Relaxed crystal structures

BaCaB4O8 (C2), relaxed in r2SCAN:
{"group": "C2", "cell": {"a": 12.633, "b": 4.337, "c": 6.629, "beta": 105.91}, "sites": [["Ca", "2a", 0, 0.28, 0], ["Ba", "2b", 0, 0.7456, 0.5], ["B", "4c", 0.1945, 0.8324, 0.9723], ["B", "4c", 0.1943, 0.1758, 0.4476], ["O", "4c", 0.0914, 0.7323, 0.9165], ["O", "4c", 0.2099, 0.1544, 0.9879], ["O", "4c", 0.0915, 0.2651, 0.3591], ["O", "4c", 0.2129, 0.8597, 0.486]]}

BaCaB4O8 (P2), relaxed in r2SCAN:
{"group": "P2", "cell": {"a": 6.243, "b": 4.32, "c": 6.699, "beta": 104.33}, "sites": [["Ca", "1a", 0, 0.28, 0], ["Ba", "1b", 0, 0.7741, 0.5], ["B", "2e", 0.3805, 0.8498, 0.2084], ["B", "2e", 0.6047, 0.3518, 0.242], ["O", "2e", 0.1742, 0.7509, 0.172], ["O", "2e", 0.4139, 0.1724, 0.2088], ["O", "2e", 0.5717, 0.6717, 0.2536], ["O", "2e", 0.8122, 0.2555, 0.2672]]}

BaCa3Si2O8 (P-3), relaxed in r2SCAN:
{"group": "P-3", "cell": {"a": 5.613, "c": 6.974}, "sites": [["Ba", "1a", 0, 0, 0], ["Ca", "1b", 0, 0, 0.5], ["Ca", "2d", "1/3", "2/3", 0.3289], ["Si", "2d", "1/3", "2/3", 0.78], ["O", "2d", "1/3", "2/3", 0.0101], ["O", "6g", 0.1017, 0.3698, 0.6883]]}

BaCa3Si2O8 (P-3m1), relaxed in r2SCAN:
{"group": "P-3m1", "cell": {"a": 5.672, "c": 6.874}, "sites": [["Ba", "1a", 0, 0, 0], ["Ca", "1b", 0, 0, 0.5], ["Ca", "2d", "1/3", "2/3", 0.3414], ["Si", "2d", "1/3", "2/3", 0.7902], ["O", "2d", "1/3", "2/3", 0.0243], ["O", "6i", 0.1817, 0.8183, 0.6924]]}

BaCaAl4O8 (Imm2), relaxed in r2SCAN:
{"group": "Imm2", "cell": {"a": 8.147, "b": 9.028, "c": 5}, "sites": [["Ba", "2a", 0, 0, 0], ["Ca", "2b", 0, 0.5, 0.432], ["Al", "8e", 0.2047, 0.333, 0.9571], ["O", "4c", 0.2046, 0, 0.5591], ["O", "4d", 0, 0.3303, 0.0637], ["O", "8e", 0.2077, 0.3253, 0.6046]]}

BaCaSi2O6 (C2/c), relaxed in r2SCAN:
{"group": "C2/c", "cell": {"a": 10.264, "b": 10.188, "c": 5.305, "beta": 100.23}, "sites": [["Ca", "4e", 0, 0.8982, 0.25], ["Ba", "4e", 0, 0.3134, 0.25], ["Si", "8f", 0.2802, 0.0859, 0.2157], ["O", "8f", 0.1219, 0.083, 0.162], ["O", "8f", 0.3546, 0.2228, 0.2725], ["O", "8f", 0.3361, 0.0103, -0.0267]]}
